Relaxed point defects in MgZn4Se5 (P3m1)

Each is one defect in a periodic cell, named by the atoms that it adds and removes. Nearby atoms may have rearranged, and its site needn't be the most stable one. Unless it was free, the lattice is the bulk crystal's, which may come from another functional.

One interstitial P atom (Mg18PSe90Zn72, charge +1), relaxed in r2SCAN:
181
Lattice="12.113 0 0 6.0565 10.4902 0 0 0 33.209" pbc="T T T"
Se 4.104 2.347 0.881
Se 8.078 2.343 0.934
Se 12.084 2.328 0.91
Se 14.113 5.806 0.884
Se 6.044 5.874 0.892
Se 10.065 5.86 0.899
Se 12.099 9.307 0.894
Se 16.093 9.301 0.886
Se 8.026 9.38 0.888
Zn 4.462 2.549 3.225
Zn 14.116 6.351 3.18
Zn 11.945 2.223 3.32
Zn 10.045 5.916 3.324
Zn 6.153 6.022 3.31
Zn 12.228 9.292 3.288
Zn 15.981 9.265 3.307
Zn 7.782 9.491 3.27
Zn 8.154 2.419 3.378
Se 8.094 0.074 4.213
Se 10.148 3.611 4.219
Se 6.256 3.774 4.228
Se 4.036 6.973 4.229
Se 12.091 7.03 4.235
Se 8.113 7.212 4.196
Se 2.154 2.802 4.273
Se 17.815 10.47 4.261
Se 4.92 0.463 4.541
P 2.618 0.55 4.752
Mg 6.083 3.507 6.825
Mg 10.114 3.481 6.827
Mg 8.078 6.99 6.81
Mg 6.092 10.441 6.849
Mg 14.097 10.487 6.831
Mg 2.045 3.396 6.875
Mg 12.107 7.006 6.875
Mg 16.134 6.997 6.867
Mg 3.959 0.058 7.062
Se 10.089 5.814 7.748
Se 14.119 5.773 7.704
Se 8.088 2.33 7.754
Se 12.112 2.289 7.766
Se 6.06 5.84 7.752
Se 12.096 9.32 7.812
Se 16.128 9.329 7.765
Se 4.094 2.405 7.875
Se 8.045 9.243 7.889
Zn 8.068 2.316 10.232
Zn 12.108 2.3 10.238
Zn 6.05 5.815 10.228
Zn 10.083 5.81 10.231
Zn 14.123 5.797 10.201
Zn 16.13 9.305 10.231
Zn 4.038 2.333 10.324
Zn 8.048 9.273 10.329
Zn 12.109 9.304 10.267
Se 6.071 3.496 11.046
Se 10.095 3.48 11.014
Se 14.112 3.488 11.038
Se 12.113 6.966 11.014
Se 16.136 6.971 11.006
Se 10.084 10.473 11.049
Se 14.125 10.484 11.028
Se 18.146 10.472 11.044
Se 8.071 6.944 11.066
Zn 4.046 0.003 13.514
Zn 8.081 0.003 13.488
Zn 12.112 0.002 13.505
Zn 6.075 3.507 13.507
Zn 10.101 3.497 13.481
Zn 14.132 3.501 13.501
Zn 4.041 6.995 13.479
Zn 8.085 6.983 13.528
Zn 12.119 6.99 13.482
Se 4.043 2.336 14.283
Se 8.084 2.328 14.286
Se 12.113 2.33 14.288
Se 6.051 5.832 14.295
Se 10.106 5.819 14.29
Se 14.135 5.829 14.28
Se 8.075 9.323 14.29
Se 12.12 9.318 14.281
Se 16.148 9.318 14.283
Zn 4.026 2.323 16.744
Zn 8.066 2.321 16.746
Zn 12.099 2.321 16.748
Zn 14.12 5.819 16.742
Zn 8.062 9.313 16.749
Zn 12.102 9.313 16.742
Zn 16.135 9.312 16.743
Zn 6.039 5.816 16.754
Zn 10.085 5.816 16.75
Se 6.049 3.486 17.549
Se 14.122 3.49 17.546
Se 8.066 6.983 17.548
Se 12.106 6.986 17.549
Se 10.086 10.483 17.544
Se 14.121 10.483 17.547
Se 18.157 10.481 17.545
Se 10.085 3.489 17.552
Se 16.138 6.986 17.552
Zn 0 0.001 19.999
Zn 4.037 0 19.999
Zn 8.076 0 20.001
Zn 2.019 3.497 20
Zn 6.056 3.498 20.002
Zn 10.094 3.497 20.004
Zn 4.037 6.994 20.005
Zn 8.075 6.994 20.001
Zn 12.113 6.994 20.002
Se 4.034 2.328 20.804
Se 8.071 2.329 20.806
Se 12.111 2.329 20.806
Se 6.054 5.826 20.807
Se 10.091 5.826 20.806
Se 14.128 5.825 20.808
Se 8.071 9.323 20.805
Se 12.109 9.323 20.805
Se 16.148 9.323 20.807
Zn 4.023 2.321 23.25
Zn 8.059 2.322 23.253
Zn 12.098 2.32 23.252
Zn 6.041 5.817 23.254
Zn 10.08 5.818 23.252
Zn 14.115 5.817 23.254
Zn 8.06 9.317 23.252
Zn 12.095 9.314 23.253
Zn 16.135 9.315 23.254
Se 6.042 3.487 24.06
Se 10.082 3.489 24.056
Se 14.12 3.487 24.059
Se 8.063 6.987 24.054
Se 12.1 6.986 24.06
Se 16.136 6.985 24.057
Se 10.081 10.484 24.061
Se 14.116 10.482 24.056
Se 18.156 10.482 24.061
Zn 4.032 0.006 26.505
Zn 8.07 0.001 26.496
Zn 12.109 0.006 26.505
Zn 2.017 3.493 26.5
Zn 6.052 3.497 26.503
Zn 10.093 3.498 26.497
Zn 8.073 6.996 26.495
Zn 12.109 6.994 26.503
Zn 16.146 6.994 26.499
Se 4.03 2.331 27.336
Se 8.071 2.329 27.314
Se 12.106 2.333 27.328
Se 6.051 5.828 27.312
Se 10.086 5.826 27.317
Se 14.124 5.82 27.317
Se 8.067 9.323 27.32
Se 12.103 9.324 27.319
Se 16.141 9.323 27.312
Zn 8.061 2.322 29.749
Zn 6.043 5.819 29.746
Zn 16.114 9.315 29.747
Zn 4.014 2.317 29.776
Zn 12.088 2.32 29.766
Zn 10.068 5.812 29.752
Zn 14.107 5.799 29.751
Zn 8.049 9.315 29.755
Zn 12.087 9.316 29.754
Se 6.046 3.494 30.585
Se 10.076 3.492 30.607
Se 14.112 3.482 30.632
Se 8.059 6.991 30.591
Se 12.096 6.981 30.58
Se 16.128 6.979 30.57
Se 10.072 10.477 30.613
Se 14.105 10.489 30.595
Se 18.137 10.478 30.586
Mg 8.046 0.028 33.147
Mg 12.042 0.005 33.132
Mg 6.11 3.543 33.129
Mg 8.055 7.038 33.142
Mg 12.082 6.982 33.119
Mg 16.135 6.99 33.107
Mg 2.017 3.44 33.189
Mg 10.074 3.519 33.162
Mg 10.081 10.489 33.166

One interstitial P atom (Mg18PSe90Zn72, charge -2, atomic moments summing to 0.6 μB), loosely relaxed in r2SCAN:
181
Lattice="12.113 0 0 6.0565 10.4902 0 0 0 33.209" pbc="T T T"
Mg 6.251 3.444 0.04
Mg 10.261 10.309 0.077
Mg 2.181 3.446 0.313
Se 8.313 2.278 0.88
Se 10.209 5.739 0.901
Se 6.186 5.787 0.944
Se 12.284 9.059 0.887
Se 16.266 9.278 0.937
Se 4.257 2.198 0.97
Se 8.183 9.21 0.953
Se 12.249 2.19 1.075
Se 14.334 5.819 1.138
Zn 8.205 2.258 3.301
Zn 10.213 5.739 3.318
Zn 12.233 9.203 3.3
Zn 4.167 2.247 3.396
Zn 6.168 5.768 3.368
Zn 8.174 9.232 3.366
Zn 16.247 9.252 3.362
Zn 12.199 2.226 3.466
Zn 14.256 5.79 3.516
Se 2.143 3.411 4.248
Se 6.192 3.429 4.196
Se 10.19 3.434 4.232
Se 8.203 6.905 4.21
Se 10.219 10.392 4.189
Se 14.223 10.424 4.179
Se 4.187 6.949 4.275
Se 12.195 6.916 4.257
Se 6.163 10.382 4.256
Mg 10.169 10.44 6.746
Mg 14.197 10.453 6.739
Mg 2.101 3.45 6.795
Mg 6.136 3.46 6.753
Mg 10.159 3.462 6.781
Mg 4.123 6.968 6.816
Mg 8.149 6.951 6.761
Mg 12.173 6.954 6.8
Mg 6.125 10.44 6.801
Se 4.125 2.281 7.723
Se 8.142 2.287 7.726
Se 12.181 2.295 7.732
Se 6.137 5.784 7.738
Se 10.156 5.789 7.749
Se 14.205 5.791 7.734
Se 8.155 9.281 7.73
Se 12.186 9.295 7.729
Se 16.203 9.304 7.749
Zn 4.069 2.292 10.166
Zn 8.099 2.294 10.167
Zn 12.138 2.298 10.172
Zn 6.088 5.791 10.178
Zn 10.119 5.795 10.187
Zn 14.159 5.794 10.173
Zn 8.105 9.287 10.171
Zn 12.14 9.294 10.17
Zn 16.171 9.3 10.189
Se 2.05 3.464 10.984
Se 6.085 3.464 10.991
Se 10.12 3.464 10.992
Se 4.068 6.964 10.989
Se 8.102 6.965 11.001
Se 12.144 6.966 10.991
Se 6.089 10.461 10.992
Se 10.122 10.459 10.99
Se 14.154 10.464 11.002
Zn 2.041 3.489 13.446
Zn 6.076 3.49 13.452
Zn 10.116 3.489 13.454
Zn 4.058 6.984 13.451
Zn 8.095 6.991 13.463
Zn 12.136 6.989 13.453
Zn 6.08 10.487 13.455
Zn 10.115 10.486 13.451
Zn 14.149 10.487 13.464
Se 4.052 2.322 14.254
Se 8.089 2.326 14.26
Se 12.13 2.325 14.257
Se 6.069 5.817 14.258
Se 10.111 5.819 14.254
Se 14.146 5.815 14.255
Se 8.092 9.32 14.261
Se 12.123 9.315 14.26
Se 16.167 9.314 14.251
Zn 4.013 2.315 16.727
Zn 8.042 2.324 16.732
Zn 12.098 2.322 16.73
Zn 6.027 5.802 16.73
Zn 10.072 5.812 16.724
Zn 14.11 5.797 16.727
Zn 8.059 9.322 16.734
Zn 12.078 9.314 16.733
Zn 16.125 9.307 16.72
Se 6.023 3.482 17.536
Se 10.072 3.486 17.511
Se 14.115 3.479 17.544
Se 8.05 6.983 17.502
Se 12.094 6.978 17.508
Se 16.123 6.98 17.512
Se 10.072 10.489 17.548
Se 14.108 10.478 17.509
Se 18.14 10.481 17.51
Zn 12.058 0.01 19.989
Zn 4 0.085 20.046
Zn 2.038 3.464 20.037
Zn 5.935 3.469 20.029
Zn 10.057 3.508 19.989
Zn 8.03 7.002 19.973
Zn 12.083 6.985 19.983
Zn 16.096 6.987 19.99
Zn 14.091 10.482 19.983
Se 8.023 2.329 20.721
Se 8.019 9.329 20.736
Se 12.064 2.338 20.771
Se 6.008 5.839 20.757
Se 10.043 5.844 20.767
Se 14.083 5.819 20.797
Se 12.073 9.314 20.751
Se 16.099 9.315 20.768
Se 3.987 2.341 20.935
Zn 7.998 2.329 23.175
Zn 5.976 5.882 23.226
Zn 9.99 5.876 23.243
Zn 7.951 9.315 23.198
Zn 12.067 9.296 23.216
Zn 16.052 9.31 23.245
Zn 12.019 2.359 23.251
Zn 14.038 5.789 23.28
Zn 3.926 2.351 23.931
Se 10.012 10.391 23.934
Se 7.994 0.015 24.02
Se 12.007 0.007 23.988
Se 9.971 3.535 23.962
Se 6.058 3.571 23.976
Se 7.976 7.03 24.062
Se 12.032 6.994 24.052
Se 16.054 6.99 24.055
Se 13.929 3.539 24.193
Zn 9.851 3.555 26.423
Zn 10.021 10.382 26.392
Zn 7.994 0.002 26.497
Zn 11.975 0.04 26.461
Zn 6.09 3.599 26.455
Zn 12.027 6.989 26.544
Zn 16.035 6.987 26.544
Zn 7.962 7.061 26.573
Se 4.106 2.28 26.732
Zn 13.945 3.436 26.858
Se 11.717 2.324 27.228
Se 7.941 2.316 27.318
Se 9.965 5.859 27.3
Se 12.035 9.33 27.286
Se 16.051 9.309 27.325
Se 7.959 9.422 27.286
Se 5.961 5.866 27.36
Se 14.025 5.86 27.393
P 2.229 2.515 29.048
Zn 1.988 0.19 29.413
Zn 12.035 9.429 29.739
Zn 7.989 2.317 29.776
Zn 11.998 2.449 29.801
Zn 9.875 5.919 29.8
Zn 6.06 5.953 29.847
Zn 16.093 9.304 29.803
Zn 13.931 5.911 29.866
Zn 4.188 2.388 30.1
Se 9.902 3.555 30.539
Se 11.909 7.175 30.528
Se 8.024 0.006 30.606
Se 16.048 6.98 30.642
Se 7.977 7.188 30.581
Se 11.952 0.08 30.666
Se 6.103 3.613 30.693
Se 4.092 0.032 30.776
Se 13.224 4.154 31.404
Mg 10.413 3.449 33.049
Mg 12.318 6.62 33.001
Mg 8.2 6.902 33.071
Mg 4.151 6.943 33.201
Mg 6.192 10.413 33.185
Mg 14.207 10.413 33.183

One interstitial P atom (Mg18PSe90Zn72, atomic moments summing to 0.5 μB), relaxed in r2SCAN:
181
Lattice="12.113 0 0 6.0565 10.4902 0 0 0 33.209" pbc="T T T"
Mg 4.01 0.01 0.006
Mg 14.133 3.503 0
Se 8.07 2.346 0.929
Se 12.106 2.345 0.926
Se 10.078 5.85 0.921
Se 14.122 5.845 0.913
Se 6.035 5.852 0.897
Se 8.033 9.324 0.882
Se 12.102 9.322 0.894
Se 16.12 9.324 0.871
Se 4.038 2.332 0.969
Zn 6.065 5.946 3.338
Zn 12.311 9.248 3.289
Zn 7.873 9.324 3.284
Zn 16.078 9.288 3.302
Zn 12.077 2.35 3.375
Zn 8.09 2.39 3.379
Zn 4.109 2.529 3.392
Zn 10.067 5.876 3.369
Zn 14.115 5.871 3.363
Se 8.163 0.049 4.2
Se 11.874 0.044 4.21
Se 10.095 3.566 4.208
Se 14.117 3.564 4.179
Se 6.134 3.682 4.196
Se 12.101 7.015 4.215
Se 16.129 7.013 4.198
Se 8.068 7.062 4.195
Se 4.995 0.421 4.536
P 2.723 0.368 4.686
Mg 2.035 3.45 6.771
Mg 6.064 3.493 6.779
Mg 10.105 3.475 6.794
Mg 8.073 6.987 6.787
Mg 12.108 6.998 6.817
Mg 16.146 7.003 6.799
Mg 6.112 10.481 6.776
Mg 14.107 10.472 6.796
Mg 3.984 0.055 7.004
Se 8.076 2.321 7.727
Se 12.127 2.317 7.74
Se 6.056 5.827 7.727
Se 10.09 5.812 7.727
Se 14.13 5.808 7.712
Se 16.16 9.338 7.726
Se 4.057 2.41 7.834
Se 8.049 9.262 7.849
Se 12.106 9.307 7.801
Zn 8.065 2.315 10.186
Zn 12.107 2.316 10.196
Zn 6.044 5.817 10.178
Zn 10.084 5.81 10.184
Zn 14.125 5.811 10.167
Zn 12.112 9.292 10.241
Zn 16.138 9.308 10.172
Zn 4.03 2.342 10.269
Zn 8.047 9.288 10.285
Se 6.068 3.498 11.021
Se 10.087 3.483 11.001
Se 14.111 3.497 11.022
Se 8.068 6.951 11.026
Se 12.108 6.959 11.014
Se 16.141 6.981 10.995
Se 10.087 10.48 11.019
Se 14.131 10.481 11.011
Se 18.146 10.484 11.019
Zn 4.042 0.001 13.471
Zn 8.083 0.003 13.468
Zn 12.113 0.003 13.471
Zn 6.065 3.502 13.472
Zn 10.101 3.498 13.464
Zn 14.132 3.503 13.473
Zn 4.043 6.998 13.455
Zn 8.079 6.989 13.476
Zn 12.119 6.99 13.47
Se 4.037 2.33 14.271
Se 8.079 2.33 14.271
Se 12.114 2.328 14.275
Se 6.053 5.829 14.273
Se 10.096 5.823 14.273
Se 14.137 5.83 14.272
Se 8.074 9.323 14.275
Se 12.115 9.321 14.27
Se 16.151 9.321 14.273
Zn 4.027 2.321 16.726
Zn 8.064 2.318 16.726
Zn 12.099 2.32 16.729
Zn 6.04 5.816 16.728
Zn 10.084 5.813 16.727
Zn 14.121 5.817 16.727
Zn 8.063 9.31 16.729
Zn 12.102 9.31 16.726
Zn 16.137 9.31 16.727
Se 6.05 3.488 17.541
Se 10.083 3.487 17.542
Se 14.122 3.488 17.538
Se 8.065 6.979 17.538
Se 12.105 6.982 17.54
Se 16.14 6.984 17.544
Se 10.086 10.482 17.535
Se 14.122 10.481 17.54
Se 18.159 10.48 17.535
Zn 0 0 19.992
Zn 8.076 0 19.995
Zn 2.019 3.497 19.994
Zn 6.056 3.497 19.996
Zn 10.095 3.496 19.997
Zn 4.037 6.994 19.998
Zn 8.076 6.995 19.994
Zn 12.112 6.994 19.996
Zn 10.093 10.489 19.991
Se 4.033 2.326 20.805
Se 8.072 2.328 20.807
Se 12.111 2.327 20.808
Se 6.055 5.826 20.807
Se 10.09 5.825 20.808
Se 14.127 5.825 20.808
Se 8.071 9.323 20.808
Se 12.109 9.323 20.807
Se 16.149 9.323 20.809
Zn 4.023 2.322 23.261
Zn 8.059 2.321 23.264
Zn 12.099 2.321 23.263
Zn 6.042 5.817 23.264
Zn 10.078 5.818 23.265
Zn 14.116 5.818 23.265
Zn 8.062 9.316 23.264
Zn 12.098 9.315 23.263
Zn 16.134 9.315 23.266
Se 6.043 3.489 24.076
Se 10.082 3.489 24.074
Se 14.121 3.489 24.075
Se 8.062 6.987 24.075
Se 12.1 6.986 24.076
Se 16.139 6.985 24.074
Se 10.084 10.485 24.075
Se 14.118 10.485 24.077
Se 18.157 10.483 24.074
Zn 4.036 0.01 26.535
Zn 8.071 0.011 26.536
Zn 12.115 0.012 26.534
Zn 2.02 3.5 26.534
Zn 6.056 3.503 26.534
Zn 10.094 3.504 26.531
Zn 8.075 7.004 26.535
Zn 12.113 7.003 26.535
Zn 16.149 7.001 26.532
Se 8.072 2.338 27.346
Se 12.109 2.338 27.348
Se 6.052 5.832 27.339
Se 10.091 5.832 27.338
Se 14.127 5.828 27.339
Se 8.071 9.331 27.348
Se 12.104 9.331 27.347
Se 16.146 9.332 27.335
Se 4.035 2.335 27.351
Zn 4.018 2.323 29.804
Zn 8.051 2.331 29.8
Zn 12.093 2.329 29.802
Zn 6.036 5.813 29.789
Zn 10.073 5.814 29.789
Zn 14.108 5.811 29.789
Zn 8.052 9.322 29.802
Zn 12.086 9.322 29.801
Zn 16.124 9.318 29.784
Se 8.055 0.002 30.608
Se 6.036 3.492 30.632
Se 10.077 3.494 30.625
Se 14.118 3.491 30.634
Se 8.059 6.987 30.601
Se 12.094 6.987 30.606
Se 16.132 6.986 30.591
Se 10.074 10.488 30.64
Se 18.143 10.488 30.608
Mg 16.13 6.997 33.149
Mg 8.055 0.026 33.171
Mg 12.077 0.023 33.173
Mg 6.047 3.506 33.205
Mg 10.087 3.513 33.198
Mg 8.058 6.989 33.162
Mg 12.1 6.983 33.168

One interstitial S atom (Mg18SSe90Zn72, charge -2), loosely relaxed in r2SCAN:
181
Lattice="12.113 0 0 6.0565 10.4902 0 0 0 33.209" pbc="T T T"
Mg 6.05 3.495 0.016
Mg 10.105 3.495 0.022
Mg 8.078 7.007 0.023
Se 8.078 2.324 0.937
Se 14.134 5.723 0.859
Se 6.049 5.837 0.937
Se 10.11 5.839 0.939
Se 12.028 9.379 0.862
Se 16.22 9.367 0.869
Se 4.136 2.389 1.14
Se 12.013 2.388 1.154
Se 8.074 9.21 1.161
Zn 14.127 5.789 3.285
Zn 12.078 9.338 3.288
Zn 16.169 9.333 3.295
Zn 8.063 2.324 3.371
Zn 6.045 5.817 3.37
Zn 10.089 5.822 3.371
Zn 4.053 2.339 3.504
Zn 12.066 2.343 3.513
Zn 8.061 9.271 3.519
Se 12.126 7 4.166
Se 16.132 6.999 4.17
Se 14.128 10.471 4.171
Se 6.089 3.514 4.286
Se 10.04 3.52 4.294
Se 14.124 3.514 4.286
Se 8.069 6.93 4.296
Se 10.104 10.474 4.287
Se 18.146 10.477 4.294
Mg 8.082 0.004 6.724
Mg 4.042 7.001 6.724
Mg 12.123 7.001 6.721
Mg 4.057 0.001 6.816
Mg 12.107 0 6.821
Mg 6.083 3.514 6.817
Mg 10.083 3.513 6.823
Mg 14.14 3.517 6.815
Mg 8.082 6.979 6.825
Se 14.139 5.859 7.741
Se 12.141 9.319 7.741
Se 16.136 9.319 7.743
Se 4.052 2.342 7.763
Se 8.083 2.312 7.771
Se 12.117 2.342 7.765
Se 6.042 5.848 7.771
Se 10.125 5.848 7.771
Se 8.085 9.328 7.765
Zn 4.035 2.329 10.187
Zn 8.07 2.318 10.199
Zn 12.109 2.329 10.19
Zn 6.043 5.828 10.199
Zn 10.098 5.829 10.199
Zn 14.128 5.832 10.172
Zn 8.073 9.321 10.19
Zn 12.116 9.317 10.171
Zn 16.14 9.318 10.172
Se 6.057 3.497 11.017
Se 10.092 3.497 11.016
Se 14.132 3.503 11.008
Se 8.074 6.992 11.015
Se 12.118 6.996 11.017
Se 16.144 6.997 11.018
Se 10.1 10.488 11.008
Se 14.131 10.483 11.018
Se 18.164 10.487 11.008
Zn 0.012 0.013 13.457
Zn 4.052 0.012 13.456
Zn 8.088 0.009 13.464
Zn 2.032 3.512 13.457
Zn 6.069 3.51 13.464
Zn 10.106 3.509 13.463
Zn 4.047 7.009 13.464
Zn 8.087 7.006 13.463
Zn 12.127 7.007 13.463
Se 4.045 2.339 14.269
Se 8.083 2.338 14.272
Se 12.123 2.34 14.27
Se 6.063 5.838 14.272
Se 10.103 5.837 14.272
Se 14.139 5.837 14.273
Se 8.084 9.335 14.269
Se 12.12 9.334 14.273
Se 16.161 9.335 14.274
Zn 4.028 2.322 16.727
Zn 8.067 2.323 16.729
Zn 12.106 2.322 16.728
Zn 6.048 5.82 16.729
Zn 10.087 5.821 16.729
Zn 14.124 5.82 16.729
Zn 8.067 9.318 16.728
Zn 12.105 9.317 16.729
Zn 16.143 9.318 16.73
Se 6.05 3.491 17.527
Se 10.09 3.491 17.526
Se 14.127 3.491 17.53
Se 8.07 6.99 17.526
Se 12.108 6.988 17.53
Se 16.146 6.989 17.529
Se 6.053 10.486 17.529
Se 10.088 10.486 17.53
Se 14.127 10.486 17.529
Zn 0.008 0.006 19.996
Zn 4.036 0.006 19.997
Zn 8.079 0.006 19.996
Zn 2.022 3.493 19.998
Zn 6.058 3.499 19.993
Zn 10.101 3.499 19.992
Zn 4.044 6.995 19.996
Zn 8.08 7 19.992
Zn 12.112 6.994 19.997
Se 4.04 2.333 20.798
Se 8.077 2.339 20.78
Se 12.112 2.332 20.799
Se 6.064 5.827 20.781
Se 10.087 5.825 20.786
Se 14.132 5.825 20.773
Se 8.075 9.324 20.799
Se 12.11 9.327 20.773
Se 16.155 9.327 20.773
Zn 14.122 5.806 23.25
Zn 16.152 9.324 23.25
Zn 4.03 2.324 23.284
Zn 8.072 2.343 23.257
Zn 12.102 2.323 23.283
Zn 6.068 5.818 23.259
Zn 10.066 5.812 23.266
Zn 8.065 9.316 23.283
Zn 12.092 9.324 23.25
Se 8.068 0.008 23.993
Se 14.125 3.49 24.049
Se 4.041 6.982 23.993
Se 12.096 6.983 23.996
Se 6.056 3.496 24.055
Se 10.088 3.494 24.073
Se 8.07 6.991 24.079
Se 10.086 10.486 24.05
Se 18.164 10.485 24.054
Zn 8.08 0.038 26.466
Zn 4.071 6.985 26.466
Zn 12.09 6.983 26.47
Zn 0.028 0.019 26.563
Zn 4.025 0.014 26.557
Zn 2.02 3.488 26.556
Zn 6.058 3.499 26.556
Zn 10.122 3.497 26.581
Zn 8.083 7.028 26.589
Se 14.135 5.869 27.191
Se 12.146 9.31 27.19
Se 16.125 9.313 27.185
Se 4.041 2.338 27.333
Se 8.082 2.338 27.343
Se 6.062 5.832 27.345
Se 12.127 2.33 27.375
Se 10.094 5.832 27.356
Se 8.08 9.347 27.381
Zn 14.13 5.946 29.642
Zn 16.02 9.25 29.636
Zn 12.219 9.263 29.641
Zn 8.078 2.327 29.85
Zn 3.932 2.269 29.89
Zn 6.056 5.834 29.852
Zn 10.087 5.826 29.867
Zn 12.24 2.244 29.953
Zn 8.066 9.493 29.962
Se 14.145 3.747 30.451
Se 17.915 10.349 30.461
Se 10.326 10.378 30.453
Se 6.038 3.488 30.633
Se 10.127 3.477 30.642
Se 8.074 7.042 30.643
Se 12.127 7.001 30.584
Se 16.132 6.996 30.584
Se 14.126 10.473 30.584
S 1.99 1.139 32.011
Mg 2.015 3.237 33.145
Mg 0.196 0.112 33.173
Mg 3.816 0.124 33.153
Mg 12.142 7.01 33.186
Mg 16.126 7.002 33.184
Mg 14.127 10.468 33.183

One interstitial S atom (Mg18SSe90Zn72), relaxed in r2SCAN:
181
Lattice="12.113 0 0 6.0565 10.4902 0 0 0 33.209" pbc="T T T"
Mg 0.037 0.015 0.014
Se 8.136 9.308 0.848
Se 8.12 2.335 0.923
Se 4.076 2.351 0.921
Se 12.171 2.356 0.915
Se 6.088 5.845 0.914
Se 10.129 5.838 0.911
Se 14.159 5.869 0.888
Se 12.139 9.328 0.878
Se 16.183 9.335 0.945
Zn 8.307 9.222 3.243
Zn 12.325 2.589 3.327
Zn 14.177 5.961 3.328
Zn 15.902 9.213 3.343
Zn 12.063 9.309 3.313
Zn 8.162 2.342 3.375
Zn 4.127 2.428 3.371
Zn 10.131 5.845 3.368
Zn 6.096 5.853 3.361
Se 7.891 0.032 4.227
Se 4.128 0.083 4.188
Se 6.159 3.545 4.199
Se 10.193 3.55 4.164
Se 2.192 3.721 4.206
Se 4.083 6.996 4.225
Se 8.116 7.007 4.203
Se 12.132 7.03 4.194
Se 0.991 0.459 4.387
S 10.867 0.231 4.674
Mg 6.059 3.476 6.786
Mg 10.12 3.453 6.759
Mg 14.108 3.47 6.781
Mg 8.07 6.983 6.807
Mg 12.1 6.999 6.796
Mg 16.118 6.966 6.825
Mg 10.013 10.48 6.783
Mg 14.121 10.457 6.819
Mg 18.03 10.435 6.876
Se 4.028 2.323 7.721
Se 8.086 2.317 7.721
Se 6.046 5.808 7.729
Se 10.088 5.796 7.712
Se 14.095 5.798 7.744
Se 12.052 9.331 7.729
Se 12.111 2.307 7.775
Se 8.011 9.301 7.763
Se 16.054 9.239 7.884
Zn 4.005 2.314 10.18
Zn 8.056 2.318 10.179
Zn 12.079 2.316 10.218
Zn 6.032 5.806 10.187
Zn 10.073 5.81 10.17
Zn 14.095 5.805 10.197
Zn 8.032 9.297 10.212
Zn 12.064 9.311 10.179
Zn 16.084 9.28 10.302
Se 8.015 -0.001 11.023
Se 6.033 3.476 10.994
Se 10.064 3.49 11.01
Se 14.109 3.479 11.012
Se 4.011 6.939 11.034
Se 8.055 6.965 11.005
Se 12.084 6.984 11.001
Se 10.054 10.479 11.004
Se 18.131 10.471 11.023
Zn 4.023 0.006 13.462
Zn 8.057 0.006 13.472
Zn 12.101 0.001 13.472
Zn 6.051 3.5 13.456
Zn 10.086 3.503 13.467
Zn 14.125 3.499 13.468
Zn 8.069 6.994 13.465
Zn 12.103 7 13.461
Zn 16.144 6.985 13.479
Se 4.029 2.333 14.271
Se 8.064 2.333 14.272
Se 12.1 2.33 14.273
Se 6.05 5.824 14.274
Se 10.084 5.829 14.271
Se 14.115 5.826 14.274
Se 8.061 9.322 14.273
Se 12.092 9.325 14.271
Se 16.132 9.321 14.274
Zn 4.017 2.32 16.726
Zn 8.053 2.322 16.726
Zn 12.091 2.321 16.726
Zn 6.037 5.814 16.727
Zn 10.073 5.818 16.726
Zn 14.106 5.815 16.727
Zn 8.053 9.313 16.726
Zn 12.086 9.313 16.726
Zn 16.125 9.312 16.728
Se 6.038 3.488 17.539
Se 10.075 3.489 17.536
Se 14.114 3.487 17.537
Se 8.058 6.984 17.537
Se 12.094 6.986 17.54
Se 16.131 6.982 17.534
Se 10.073 10.483 17.537
Se 14.109 10.483 17.535
Se 18.149 10.482 17.533
Zn 4.033 0.001 19.99
Zn 8.072 0 19.988
Zn 12.109 0.001 19.987
Zn 6.053 3.497 19.992
Zn 10.091 3.497 19.99
Zn 14.129 3.496 19.99
Zn 8.073 6.994 19.991
Zn 12.11 6.994 19.992
Zn 16.147 6.994 19.988
Se 4.032 2.328 20.802
Se 8.069 2.328 20.798
Se 12.107 2.328 20.799
Se 6.051 5.827 20.799
Se 10.089 5.825 20.802
Se 14.126 5.824 20.799
Se 8.067 9.323 20.8
Se 12.106 9.324 20.799
Se 16.145 9.322 20.799
Zn 4.028 2.32 23.256
Zn 8.068 2.321 23.251
Zn 12.105 2.32 23.252
Zn 6.049 5.817 23.253
Zn 10.085 5.817 23.256
Zn 14.124 5.818 23.252
Zn 8.067 9.314 23.253
Zn 12.104 9.314 23.253
Zn 16.142 9.316 23.251
Se 6.053 3.487 24.064
Se 10.09 3.487 24.067
Se 14.125 3.489 24.066
Se 4.034 6.986 24.063
Se 8.069 6.986 24.067
Se 12.109 6.984 24.064
Se 6.052 10.481 24.066
Se 10.089 10.481 24.068
Se 14.126 10.483 24.065
Zn 8.099 -0.001 26.522
Zn 2.038 3.491 26.524
Zn 6.081 3.49 26.522
Zn 10.118 3.483 26.525
Zn 4.059 6.992 26.52
Zn 8.096 6.991 26.526
Zn 12.137 6.989 26.521
Zn 6.079 10.487 26.525
Zn 10.113 10.484 26.527
Se 4.056 2.325 27.33
Se 8.093 2.323 27.343
Se 12.133 2.32 27.348
Se 6.073 5.819 27.329
Se 10.113 5.815 27.32
Se 14.152 5.82 27.329
Se 8.09 9.318 27.343
Se 12.134 9.319 27.328
Se 16.17 9.319 27.338
Zn 4.054 2.319 29.779
Zn 8.087 2.308 29.799
Zn 12.122 2.305 29.803
Zn 6.066 5.801 29.779
Zn 10.108 5.798 29.767
Zn 14.146 5.809 29.781
Zn 8.081 9.304 29.799
Zn 12.129 9.307 29.778
Zn 16.165 9.307 29.79
Se 2.037 3.483 30.607
Se 6.074 3.481 30.619
Se 10.109 3.481 30.619
Se 4.056 6.978 30.605
Se 8.093 6.967 30.587
Se 12.125 6.976 30.587
Se 6.069 10.471 30.641
Se 10.112 10.481 30.592
Se 14.149 10.47 30.617
Mg 8.112 6.964 33.147
Mg 12.128 7 33.149
Mg 4.087 0.034 33.154
Mg 8.112 0.008 33.188
Mg 2.069 3.527 33.177
Mg 6.099 3.505 33.195
Mg 10.132 3.504 33.194
Mg 4.074 7.012 33.172
